Relaxed structures: P-3m1 Ge2Sb2Te5(0001) on R3c BaB2O4(11-20)

6 cells of Ge2Sb2Te5(0001) on 1 of BaB2O4(11-20), with [1-210] along [1-10-1]; the film is strained by −1.5% and −2.2% in the plane and +2.0% along its normal. The learned potential PET-MAD placed the film on the substrate, for up to three pairs of terminations. DFT then relaxed up to 6 Å on each side of the interface, with the rest of the substrate held and the rest of the film rigid, and the same atoms of each slab alone.

The interface (36 B, 18 Ba, 24 Ge, 72 O, 24 Sb and 60 Te atoms), relaxed in r2SCAN+rVV10:
234
Lattice="8.3411 0 0 -2.1514 10.797 0 0 0 67.2" pbc="T T F"
O 5.578 8.431 7.47
Ba -0.636 7.103 7.903
O -0.618 10.647 7.859
Ba 6.506 3.115 8.202
O 5.524 5.43 8.171
O 4.082 2.242 8.536
Ba 1.855 10.385 8.511
O 2.054 3.553 8.719
B 5.395 8.79 8.693
O 3.407 6.454 8.78
B 1.131 0.348 8.989
O 0.046 4.83 9.017
B 4.643 5.866 9.057
O 0.004 1.175 9.223
B 3.18 2.916 9.236
O 4.317 9.533 9.218
O 1.543 7.83 9.426
B 1.162 4.283 9.494
B 2.643 7.137 9.718
O 6.329 8.364 9.71
O 1.932 0.086 10.159
O 4.955 5.728 10.441
B -0.314 1.725 10.478
O 6.964 2.502 10.644
O 3.327 3.002 10.64
B 4.137 9.82 10.579
O 1.417 4.383 10.887
O 3.006 10.383 10.982
O 3.107 7.092 11.068
B 6.253 8.663 11.063
B 1.716 0.645 11.414
O 0.563 1.449 11.523
B 2.45 3.671 11.514
B 4.254 6.38 11.476
O 5.174 9.483 11.454
Ba -1.052 5.355 11.86
O -1.251 8.177 11.962
Ba 4.973 1.824 12.414
Ba 1.279 8.723 12.359
O 2.494 0.447 12.456
O 4.707 6.327 12.717
O 2.626 3.584 12.825
O 6.796 3.584 13.687
O 0.537 6.327 13.794
Ba 0.788 1.935 14.106
Ba 5.424 8.841 14.155
O 6.514 0.51 14.28
Ba 3.068 5.41 14.639
O 2.936 8.188 14.609
B 6.616 3.793 14.977
B 0.094 6.498 15.024
O 0.98 9.452 15.034
O 4.527 1.534 15.089
B 5.756 0.861 15.301
O -1.105 7.154 15.346
O 5.51 4.464 15.51
B 2.125 8.758 15.48
O -1.125 10.516 15.467
O 2.614 2.745 15.903
O 7.547 3.296 15.912
B 0.003 9.975 15.886
B 3.706 2.036 16.112
O 0.848 6.035 16.132
O 6.094 0.636 16.646
B 6.801 7.435 16.666
B 5.249 4.576 16.892
O 5.709 8.144 16.875
O 2.301 8.695 16.866
B 7.371 3.36 17.299
O 4.121 5.117 17.311
O 0.264 9.862 17.268
O 4.141 1.756 17.432
B 0.51 6.259 17.477
O 6.227 4.053 17.745
O -0.719 6.933 17.689
B 5.34 1.099 17.754
B 1.369 9.191 17.802
Ba 8.315 0.011 18.139
O -0.159 2.789 18.169
O 1.267 5.908 18.498
Ba 2.329 3.443 18.623
Ba 3.882 7.334 18.672
O 5.783 0.929 18.984
O 1.55 8.982 19.092
O 5.72 8.982 19.953
O 1.612 0.929 20.061
Ba 6.513 3.349 20.442
O 5.545 5.849 20.405
Ba -0.279 7.214 20.387
O 3.998 2.786 20.888
Ba 2.037 10.734 20.924
B 1.165 1.034 21.298
O 3.585 6.866 21.267
B 5.573 9.11 21.262
O 2.055 4.059 21.394
B 4.765 6.108 21.438
O -0.021 1.691 21.677
B 3.178 3.305 21.786
O -0.087 4.995 21.893
O 4.51 9.774 21.884
O 1.661 8.005 22.102
O 6.505 8.522 22.13
B 1.05 4.444 22.291
B 2.716 7.227 22.299
O 1.913 0.492 22.354
O 5.016 5.681 22.737
B 7.874 1.786 23.026
O 3.331 3.113 23.157
O 6.764 2.477 23.296
B 4.268 9.656 23.275
B 6.32 8.351 23.517
O 3.037 6.746 23.581
B 1.551 0.573 23.721
O 1.272 4.198 23.662
O 3.144 10.183 23.752
B 4.205 6.006 23.878
O 0.313 1.162 23.992
O 5.178 8.947 24.047
B 2.394 3.51 24.157
O -1.137 7.64 24.2
Ba 7.059 5.03 24.384
O 2.404 0.113 24.615
Ba 1.216 8.561 24.658
Ba 4.713 1.612 24.822
O 4.603 5.615 25.054
O 2.626 3.153 25.393
Te 1.104 3.702 27.468
Te 7.383 0.076 27.562
Te -0.976 7.257 27.63
Te 3.209 7.255 27.568
Te 3.212 0.063 27.718
Te 5.304 3.694 27.68
Sb 1.068 1.337 29.337
Sb -0.864 4.838 29.329
Sb 3.165 4.894 29.335
Sb 5.328 1.274 29.39
Sb 1.149 8.432 29.377
Sb 5.263 8.495 29.36
Te 3.208 2.477 31.383
Te 7.385 2.482 31.423
Te 1.097 6.069 31.421
Te 5.235 6.085 31.407
Te -1.011 9.691 31.373
Te 3.174 9.665 31.406
Ge 3.233 0.083 33.099
Ge 7.403 0.083 33.099
Ge 1.126 3.682 33.099
Ge 5.296 3.682 33.099
Ge -0.982 7.281 33.099
Ge 3.189 7.281 33.099
Te 1.135 1.284 34.849
Te 5.306 1.284 34.849
Te -0.972 4.883 34.849
Te 3.198 4.883 34.849
Te 1.091 8.482 34.849
Te 5.262 8.482 34.849
Ge 3.221 2.481 36.602
Ge 7.392 2.481 36.602
Ge 1.114 6.08 36.602
Ge 5.285 6.08 36.602
Ge -0.993 9.679 36.602
Ge 3.178 9.679 36.602
Te 3.234 0.083 38.294
Te 7.404 0.083 38.294
Te 1.127 3.682 38.294
Te 5.297 3.682 38.294
Te -0.981 7.281 38.294
Te 3.19 7.281 38.294
Sb 1.145 1.281 40.36
Sb 5.315 1.281 40.36
Sb -0.963 4.88 40.36
Sb 3.208 4.88 40.36
Sb 1.101 8.479 40.36
Sb 5.271 8.479 40.36
Te 3.221 2.48 42.096
Te 7.391 2.48 42.096
Te 1.113 6.079 42.096
Te 5.284 6.079 42.096
Te -0.994 9.678 42.096
Te 3.176 9.678 42.096
Te 3.221 0.091 45.279
Te 7.392 0.091 45.279
Te 1.114 3.69 45.279
Te 5.285 3.69 45.279
Te -0.993 7.289 45.279
Te 3.177 7.289 45.279
Sb 1.136 1.284 47.018
Sb 5.306 1.284 47.018
Sb -0.971 4.883 47.018
Sb 3.199 4.883 47.018
Sb 1.092 8.482 47.018
Sb 5.263 8.482 47.018
Te 3.211 2.486 49.088
Te 7.382 2.486 49.088
Te 1.104 6.085 49.088
Te 5.274 6.085 49.088
Te -1.003 9.684 49.088
Te 3.167 9.684 49.088
Ge 3.233 0.083 50.778
Ge 7.403 0.083 50.778
Ge 1.126 3.682 50.778
Ge 5.296 3.682 50.778
Ge -0.982 7.281 50.778
Ge 3.189 7.281 50.778
Te 1.135 1.284 52.528
Te 5.306 1.284 52.528
Te -0.972 4.883 52.528
Te 3.198 4.883 52.528
Te 1.091 8.482 52.528
Te 5.262 8.482 52.528
Ge 3.221 2.481 54.281
Ge 7.392 2.481 54.281
Ge 1.114 6.08 54.281
Ge 5.285 6.08 54.281
Ge -0.993 9.679 54.281
Ge 3.178 9.679 54.281
Te 3.236 0.078 55.969
Te 7.406 0.078 55.969
Te 1.129 3.677 55.969
Te 5.299 3.677 55.969
Te -0.979 7.276 55.969
Te 3.192 7.276 55.969
Sb 1.148 1.273 58.022
Sb 5.318 1.273 58.022
Sb -0.96 4.872 58.022
Sb 3.211 4.872 58.022
Sb 1.104 8.471 58.022
Sb 5.274 8.471 58.022
Te 3.228 2.472 59.762
Te 7.398 2.472 59.762
Te 1.12 6.071 59.762
Te 5.291 6.071 59.762
Te -0.987 9.67 59.762
Te 3.184 9.67 59.762

The strained slab of P-3m1 Ge2Sb2Te5(0001) alone (24 Ge, 24 Sb and 60 Te atoms), relaxed in r2SCAN+rVV10:
108
Lattice="8.3411 0 0 -2.1514 10.797 0 0 0 46.08" pbc="T T F"
Te 3.213 0.081 6.966
Te 7.385 0.08 6.968
Te 1.104 3.679 6.967
Te 5.276 3.68 6.967
Te -1.003 7.278 6.967
Te 3.171 7.278 6.969
Sb 1.128 1.279 8.708
Sb 5.299 1.278 8.708
Sb 3.189 4.877 8.708
Sb 7.361 4.877 8.709
Sb 1.084 8.477 8.708
Sb 5.254 8.478 8.709
Te 3.206 2.474 10.761
Te 7.376 2.476 10.763
Te 1.098 6.075 10.763
Te 5.268 6.074 10.761
Te -1.008 9.675 10.762
Te 3.162 9.673 10.762
Ge 3.233 0.069 12.451
Ge 7.403 0.069 12.451
Ge 1.126 3.667 12.451
Ge 5.296 3.667 12.451
Ge -0.982 7.266 12.451
Ge 3.189 7.266 12.451
Te 1.135 1.27 14.2
Te 5.306 1.27 14.2
Te 3.198 4.869 14.2
Te 7.369 4.869 14.2
Te 1.091 8.468 14.2
Te 5.262 8.468 14.2
Ge 3.221 2.467 15.954
Ge 7.392 2.467 15.954
Ge 1.114 6.066 15.954
Ge 5.285 6.066 15.954
Ge -0.993 9.665 15.954
Ge 3.177 9.665 15.954
Te 3.234 0.068 17.645
Te 7.404 0.068 17.645
Te 1.127 3.667 17.645
Te 5.297 3.667 17.645
Te -0.981 7.266 17.645
Te 3.19 7.266 17.645
Sb 1.144 1.267 19.711
Sb 5.315 1.267 19.711
Sb -0.963 4.866 19.711
Sb 3.208 4.866 19.711
Sb 1.101 8.465 19.711
Sb 5.271 8.465 19.711
Te 3.22 2.466 21.448
Te 7.391 2.466 21.448
Te 1.113 6.065 21.448
Te 5.284 6.065 21.448
Te -0.994 9.664 21.448
Te 3.176 9.664 21.448
Te 3.221 0.077 24.63
Te 7.392 0.077 24.63
Te 1.114 3.676 24.63
Te 5.284 3.676 24.63
Te -0.994 7.275 24.63
Te 3.177 7.275 24.63
Sb 1.136 1.27 26.37
Sb 5.306 1.27 26.37
Sb 3.199 4.868 26.37
Sb 7.37 4.868 26.37
Sb 1.092 8.467 26.37
Sb 5.262 8.467 26.37
Te 3.211 2.472 28.439
Te 7.382 2.472 28.439
Te 1.104 6.071 28.439
Te 5.274 6.071 28.439
Te -1.003 9.67 28.439
Te 3.167 9.67 28.439
Ge 3.233 0.069 30.129
Ge 7.403 0.069 30.129
Ge 1.126 3.667 30.129
Ge 5.296 3.667 30.129
Ge -0.982 7.266 30.129
Ge 3.189 7.266 30.129
Te 1.135 1.27 31.879
Te 5.306 1.27 31.879
Te 3.198 4.869 31.879
Te 7.369 4.869 31.879
Te 1.091 8.468 31.879
Te 5.262 8.468 31.879
Ge 3.221 2.467 33.632
Ge 7.392 2.467 33.632
Ge 1.114 6.066 33.632
Ge 5.285 6.066 33.632
Ge -0.993 9.665 33.632
Ge 3.177 9.665 33.632
Te 3.236 0.064 35.32
Te 7.406 0.064 35.32
Te 1.128 3.663 35.32
Te 5.299 3.663 35.32
Te -0.979 7.262 35.32
Te 3.192 7.262 35.32
Sb 1.148 1.259 37.374
Sb 5.318 1.259 37.374
Sb -0.96 4.858 37.374
Sb 3.211 4.858 37.374
Sb 1.104 8.457 37.374
Sb 5.274 8.457 37.374
Te 3.227 2.458 39.114
Te 7.398 2.458 39.114
Te 1.12 6.057 39.114
Te 5.291 6.057 39.114
Te -0.987 9.656 39.114
Te 3.183 9.656 39.114
